Relaxed structures: LaZnSi

Films of LaZnSi with (11-20) faces were cut to different thicknesses. Each has the bulk's composition, and bare surfaces. Indices refer to the conventional cell of the ordered crystal (P-6m2). The in-plane lattice was held at the bulk's, and all atoms relaxed.

LaZnSi (P-6m2), relaxed in r2SCAN:
{"group": "P-6m2", "cell": {"a": 4.209, "c": 4.424}, "sites": [["La", "1a", 0, 0, 0], ["Si", "1f", "2/3", "1/3", 0.5], ["Zn", "1d", "1/3", "2/3", 0.5]]}

LaZnSi (P-6m2), relaxed in r2SCAN+SOC:
{"group": "P-6m2", "cell": {"a": 4.208, "c": 4.422}, "sites": [["La", "1a", 0, 0, 0], ["Si", "1f", "2/3", "1/3", 0.5], ["Zn", "1d", "1/3", "2/3", 0.5]]}

The (11-20) surface of LaZnSi (P-6m2), 4.2 Å film, relaxed in r2SCAN:
6
Lattice="4.4236 0 0 0 7.2901 0 0 0 15.0892" pbc="T T F"
Zn 2.212 1.09 6.349
La 0 3.797 6.595
Si 2.212 6.048 6.776
Si 2.212 2.403 8.313
La 0 0.152 8.495
Zn 2.212 4.735 8.74

The (11-20) surface of LaZnSi (P-6m2), 4.2 Å film, relaxed in PBEsol:
6
Lattice="4.3204 0 0 0 7.2367 0 0 0 15.0892" pbc="T T F"
Zn 2.16 1.099 6.339
La 0 3.756 6.624
Si 2.16 6 6.757
Si 2.16 2.382 8.332
La 0 0.137 8.465
Zn 2.16 4.717 8.75

The (11-20) surface of LaZnSi (P-6m2), 4.2 Å film, relaxed in r2SCAN+SOC:
6
Lattice="4.4221 0 0 0 7.289 0 0 0 15.0892" pbc="T T F"
Zn 2.211 1.09 6.352
La 0 3.796 6.595
Si 2.211 6.047 6.773
Si 2.211 2.403 8.316
La 0 0.151 8.494
Zn 2.211 4.735 8.737

The (11-20) surface of LaZnSi (P-6m2), 10.4 Å film, relaxed in r2SCAN:
15
Lattice="4.4236 0 0 0 7.2901 0 0 0 21.3566" pbc="T T F"
La 0 3.844 6.469
Si 2.212 5.974 6.498
Zn 2.212 1.06 6.573
Si 2.212 2.464 8.542
Zn 2.212 4.873 8.613
La 0 7.277 8.584
Zn 2.212 1.228 10.678
La 0 3.659 10.678
Si 2.212 6.094 10.678
Zn 2.212 4.873 12.744
Si 2.212 2.464 12.814
La 0 7.277 12.773
Zn 2.212 1.06 14.784
La 0 3.844 14.888
Si 2.212 5.974 14.858

The (11-20) surface of LaZnSi (P-6m2), 10.4 Å film, relaxed in PBEsol:
15
Lattice="4.3204 0 0 0 7.2367 0 0 0 21.3566" pbc="T T F"
La 0 3.773 6.529
Si 2.16 5.914 6.518
Zn 2.16 1.053 6.581
La 0 0 8.59
Si 2.16 2.458 8.565
Zn 2.16 4.851 8.633
Zn 2.16 1.229 10.678
La 0 3.639 10.678
Si 2.16 6.071 10.678
Zn 2.16 4.851 12.723
La 0 0 12.766
Si 2.16 2.458 12.791
Zn 2.16 1.053 14.776
La 0 3.773 14.828
Si 2.16 5.914 14.838

The (11-20) surface of LaZnSi (P-6m2), 10.4 Å film, relaxed in r2SCAN+SOC:
15
Lattice="4.4221 0 0 0 7.289 0 0 0 21.3566" pbc="T T F"
La 0 3.841 6.468
Si 2.211 5.974 6.499
Zn 2.211 1.063 6.567
Si 2.211 2.463 8.543
Zn 2.211 4.872 8.613
La 0 7.276 8.582
Zn 2.211 1.228 10.678
La 0 3.658 10.678
Si 2.211 6.093 10.678
Zn 2.211 4.872 12.744
Si 2.211 2.463 12.814
La 0 7.276 12.775
Zn 2.211 1.063 14.789
La 0 3.841 14.888
Si 2.211 5.974 14.858

The (11-20) surface of LaZnSi (P-6m2), 16.7 Å film, relaxed in r2SCAN:
24
Lattice="4.4236 0 0 0 7.2901 0 0 0 27.6241" pbc="T T F"
La 0 3.844 6.445
Zn 2.212 1.043 6.545
Si 2.212 5.956 6.484
Si 2.212 2.459 8.525
Zn 2.212 4.865 8.604
La 0 7.274 8.557
Zn 2.212 1.224 10.65
La 0 3.652 10.635
Si 2.212 6.087 10.679
La 0 0.011 12.756
Si 2.212 2.452 12.759
Zn 2.212 4.872 12.773
Zn 2.212 1.227 14.851
La 0 3.656 14.868
Si 2.212 6.097 14.865
Si 2.212 2.442 16.945
La 0 0.007 16.989
Zn 2.212 4.869 16.974
Zn 2.212 1.22 19.02
La 0 3.629 19.067
Si 2.212 6.104 19.099
Si 2.212 2.311 21.14
Zn 2.212 4.688 21.079
La 0 0.199 21.18

The (11-20) surface of LaZnSi (P-6m2), 16.7 Å film, relaxed in PBEsol:
24
Lattice="4.3204 0 0 0 7.2367 0 0 0 27.6241" pbc="T T F"
La 0 3.773 6.525
Si 2.16 5.898 6.522
Zn 2.16 1.039 6.576
Si 2.16 2.451 8.571
Zn 2.16 4.842 8.641
La 0 7.233 8.59
Zn 2.16 1.22 10.673
La 0 3.632 10.659
Si 2.16 6.052 10.7
La 0 0.008 12.769
Si 2.16 2.434 12.764
Zn 2.16 4.838 12.778
Zn 2.16 1.219 14.846
La 0 3.626 14.855
Si 2.16 6.052 14.86
Si 2.16 2.434 16.924
La 0 0.014 16.966
Zn 2.16 4.838 16.951
Zn 2.16 1.224 18.983
La 0 3.615 19.034
Si 2.16 6.069 19.053
Zn 2.16 4.657 21.048
La 0 0.155 21.099
Si 2.16 2.28 21.102

The (11-20) surface of LaZnSi (P-6m2), 16.7 Å film, relaxed in r2SCAN+SOC:
24
Lattice="4.4221 0 0 0 7.289 0 0 0 27.6241" pbc="T T F"
La 0 3.841 6.447
Zn 2.211 1.044 6.545
Si 2.211 5.955 6.484
Si 2.211 2.459 8.525
Zn 2.211 4.865 8.605
La 0 7.273 8.558
Zn 2.211 1.224 10.649
La 0 3.652 10.636
Si 2.211 6.087 10.68
La 0 0.011 12.757
Si 2.211 2.451 12.758
Zn 2.211 4.871 12.773
Zn 2.211 1.227 14.851
La 0 3.655 14.867
Si 2.211 6.096 14.866
Si 2.211 2.442 16.944
La 0 0.007 16.988
Zn 2.211 4.869 16.975
Zn 2.211 1.221 19.019
La 0 3.628 19.066
Si 2.211 6.104 19.099
Si 2.211 2.311 21.14
Zn 2.211 4.688 21.079
La 0 0.197 21.177

The (11-20) surface of LaZnSi (P-6m2), 23.0 Å film, relaxed in r2SCAN:
33
Lattice="4.4236 0 0 0 7.2901 0 0 0 33.8915" pbc="T T F"
La 0 3.838 6.433
Zn 2.212 1.034 6.539
Si 2.212 5.952 6.462
Si 2.212 2.458 8.501
La 0 7.266 8.543
Zn 2.212 4.865 8.586
Zn 2.212 1.221 10.626
La 0 3.647 10.619
Si 2.212 6.085 10.661
La 0 0.018 12.73
Si 2.212 2.443 12.737
Zn 2.212 4.867 12.754
Zn 2.212 1.224 14.839
La 0 3.646 14.844
Si 2.212 6.09 14.844
La 0 0.017 16.946
Si 2.212 2.443 16.946
Zn 2.212 4.874 16.946
La 0 3.646 19.048
Si 2.212 6.09 19.047
Zn 2.212 1.224 19.052
Zn 2.212 4.867 21.138
La 0 0.018 21.161
Si 2.212 2.443 21.154
Si 2.212 6.085 23.231
Zn 2.212 1.221 23.266
La 0 3.647 23.272
Zn 2.212 4.865 25.306
La 0 7.266 25.348
Si 2.212 2.458 25.391
Zn 2.212 1.034 27.353
Si 2.212 5.952 27.43
La 0 3.838 27.459

The (11-20) surface of LaZnSi (P-6m2), 23.0 Å film, relaxed in PBEsol:
33
Lattice="4.3204 0 0 0 7.2367 0 0 0 33.8915" pbc="T T F"
La 0 3.765 6.535
Si 2.16 5.894 6.526
Zn 2.16 1.03 6.589
Si 2.16 2.449 8.567
Zn 2.16 4.839 8.647
La 0 7.223 8.597
Zn 2.16 1.216 10.67
La 0 3.626 10.667
Si 2.16 6.048 10.706
La 0 0.016 12.766
Si 2.16 2.425 12.766
Zn 2.16 4.833 12.781
Zn 2.16 1.217 14.856
La 0 3.623 14.857
Si 2.16 6.048 14.859
La 0 0.015 16.946
Si 2.16 2.427 16.946
Zn 2.16 4.838 16.946
Zn 2.16 1.217 19.036
La 0 3.623 19.034
Si 2.16 6.048 19.032
La 0 0.016 21.126
Si 2.16 2.425 21.125
Zn 2.16 4.833 21.11
Zn 2.16 1.216 23.221
La 0 3.626 23.225
Si 2.16 6.048 23.186
Zn 2.16 4.839 25.245
Si 2.16 2.449 25.324
La 0 7.223 25.295
Zn 2.16 1.03 27.303
La 0 3.765 27.357
Si 2.16 5.894 27.366

The (11-20) surface of LaZnSi (P-6m2), 23.0 Å film, relaxed in r2SCAN+SOC:
33
Lattice="4.4221 0 0 0 7.289 0 0 0 33.8915" pbc="T T F"
La 0 3.836 6.434
Zn 2.211 1.035 6.537
Si 2.211 5.951 6.463
Si 2.211 2.458 8.501
La 0 7.265 8.542
Zn 2.211 4.864 8.587
Zn 2.211 1.221 10.626
La 0 3.646 10.621
Si 2.211 6.084 10.661
La 0 0.017 12.732
Si 2.211 2.443 12.738
Zn 2.211 4.867 12.754
Zn 2.211 1.224 14.84
La 0 3.646 14.844
Si 2.211 6.089 14.845
La 0 0.016 16.946
Si 2.211 2.443 16.946
Zn 2.211 4.873 16.946
La 0 3.646 19.048
Si 2.211 6.089 19.047
Zn 2.211 1.224 19.052
Zn 2.211 4.867 21.138
La 0 0.017 21.16
Si 2.211 2.443 21.154
Si 2.211 6.084 23.23
Zn 2.211 1.221 23.266
La 0 3.646 23.271
Zn 2.211 4.864 25.305
La 0 7.265 25.35
Si 2.211 2.458 25.39
Zn 2.211 1.035 27.355
Si 2.211 5.951 27.428
La 0 3.836 27.457
